Relaxed structures: Ge/Si0.0625Ge0.9375 on Si0.3125Ge0.6875(001)

Each layer is strained to the substrate's lattice, and an alloy is one quasirandom cell.

Bulk Si0.0625Ge0.9375, strained in its (001) plane (Si0.0625Ge0.9375), relaxed in r2SCAN+rVV10:
{"group": "C2", "cell": {"a": 11.164, "b": 11.164, "c": 11.354, "beta": 90.0}, "sites": [["Ge", "2a", 0, 0.0036, 0], ["Ge", "2a", 0, 0.4999, 0], ["Ge", "2b", 0, 0, 0.5], ["Ge", "2b", 0, 0.4994, 0.5], ["Ge", "4c", 0.0002, 0.7503, 0.7504], ["Ge", "4c", 0.0018, 0.2482, 0.7521], ["Ge", "4c", 0.1244, 0.1251, 0.3745], ["Ge", "4c", 0.1249, 0.3744, 0.6256], ["Ge", "4c", 0.1249, 0.8756, 0.1245], ["Ge", "4c", 0.125, 0.3744, 0.1245], ["Ge", "4c", 0.1251, 0.8756, 0.6255], ["Ge", "4c", 0.1256, 0.6251, 0.8755], ["Ge", "4c", 0.1256, 0.6249, 0.3745], ["Ge", "4c", 0.248, 0.0015, 0.7527], ["Ge", "4c", 0.2482, 0.2483, 0.9979], ["Ge", "4c", 0.2497, 0.2503, 0.4995], ["Ge", "4c", 0.25, 0, 0.2501], ["Si", "4c", 0.1244, 0.125, 0.8756]]}

A superlattice of the two layers (93 Ge and 3 Si atoms), relaxed in r2SCAN:
96
Lattice="7.8941 0 0 0 7.8941 0 0 0 34.1393" pbc="T T T"
Ge 3.946 0 0.716
Ge 0.007 3.95 0.702
Ge 3.94 3.948 0.706
Ge 0.001 7.892 0.711
Ge 1.973 3.948 2.136
Ge 5.921 3.948 2.125
Ge 1.973 7.893 2.138
Ge 5.922 7.893 2.136
Ge 1.973 1.974 3.56
Ge 5.922 1.976 3.557
Ge 1.973 5.92 3.562
Ge 5.921 5.919 3.558
Ge 0 1.974 4.985
Ge 3.948 1.974 4.984
Ge 0 5.92 4.986
Ge 3.948 5.92 4.985
Ge -0.001 0 6.411
Ge 3.948 0 6.41
Ge 0 3.947 6.412
Ge 3.947 3.947 6.411
Ge 1.974 0 7.837
Ge 5.921 0 7.837
Ge 1.974 3.947 7.837
Ge 5.921 3.947 7.837
Ge 1.974 1.974 9.264
Ge 5.92 1.974 9.263
Ge 1.974 5.92 9.264
Ge 5.921 5.92 9.263
Ge 3.948 1.974 10.691
Ge 7.893 1.974 10.69
Ge 3.948 5.92 10.691
Ge 7.893 5.92 10.691
Ge 0 0 12.116
Ge 3.947 0 12.116
Ge 3.949 3.947 12.12
Ge 7.893 3.946 12.12
Ge 1.973 3.948 13.543
Ge 1.973 7.893 13.542
Ge 5.921 7.893 13.542
Ge 5.921 3.948 13.553
Ge 1.971 1.973 14.966
Ge 5.923 1.967 14.975
Ge 1.973 5.921 14.968
Ge 5.921 5.927 14.977
Ge 0.004 1.968 16.4
Ge 3.942 1.967 16.395
Ge 0.004 5.926 16.398
Ge 3.942 5.926 16.398
Ge 3.919 0.001 17.837
Ge 0 3.948 17.814
Ge 3.946 3.946 17.811
Ge 0.027 7.893 17.838
Si 1.972 -0.001 19.235
Ge 5.921 0 19.236
Ge 1.974 3.947 19.235
Ge 5.92 3.947 19.236
Ge 1.973 1.945 20.632
Ge 1.973 5.948 20.634
Ge 5.922 1.973 20.657
Ge 5.92 5.921 20.658
Ge 0.005 1.969 22.07
Ge 3.942 1.969 22.068
Ge 0.005 5.925 22.078
Ge 3.942 5.925 22.071
Ge 0 0.007 23.506
Ge 3.947 0.001 23.496
Ge 0.005 3.941 23.499
Ge 3.942 3.946 23.489
Ge 1.979 0.006 24.923
Ge 5.916 0.007 24.923
Ge 1.979 3.941 24.923
Ge 5.916 3.941 24.923
Ge 1.974 5.921 26.334
Ge 5.92 5.926 26.34
Ge 2.002 1.974 26.361
Ge 5.893 1.97 26.367
Ge 0.004 1.968 27.761
Si 3.943 1.969 27.762
Ge 0.004 5.926 27.76
Ge 3.943 5.926 27.76
Ge 3.947 3.92 29.149
Ge 0.027 0.001 29.198
Ge 3.919 0.028 29.172
Ge 0 3.947 29.173
Si 1.979 0.005 30.585
Ge 5.915 0.005 30.586
Ge 1.979 3.942 30.585
Ge 5.915 3.942 30.586
Ge 1.974 1.945 31.988
Ge 5.92 1.973 32.013
Ge 1.981 5.949 31.978
Ge 5.914 5.921 32.004
Ge 0.006 1.969 33.425
Ge 3.941 1.969 33.427
Ge 0.006 5.926 33.414
Ge 3.941 5.926 33.425
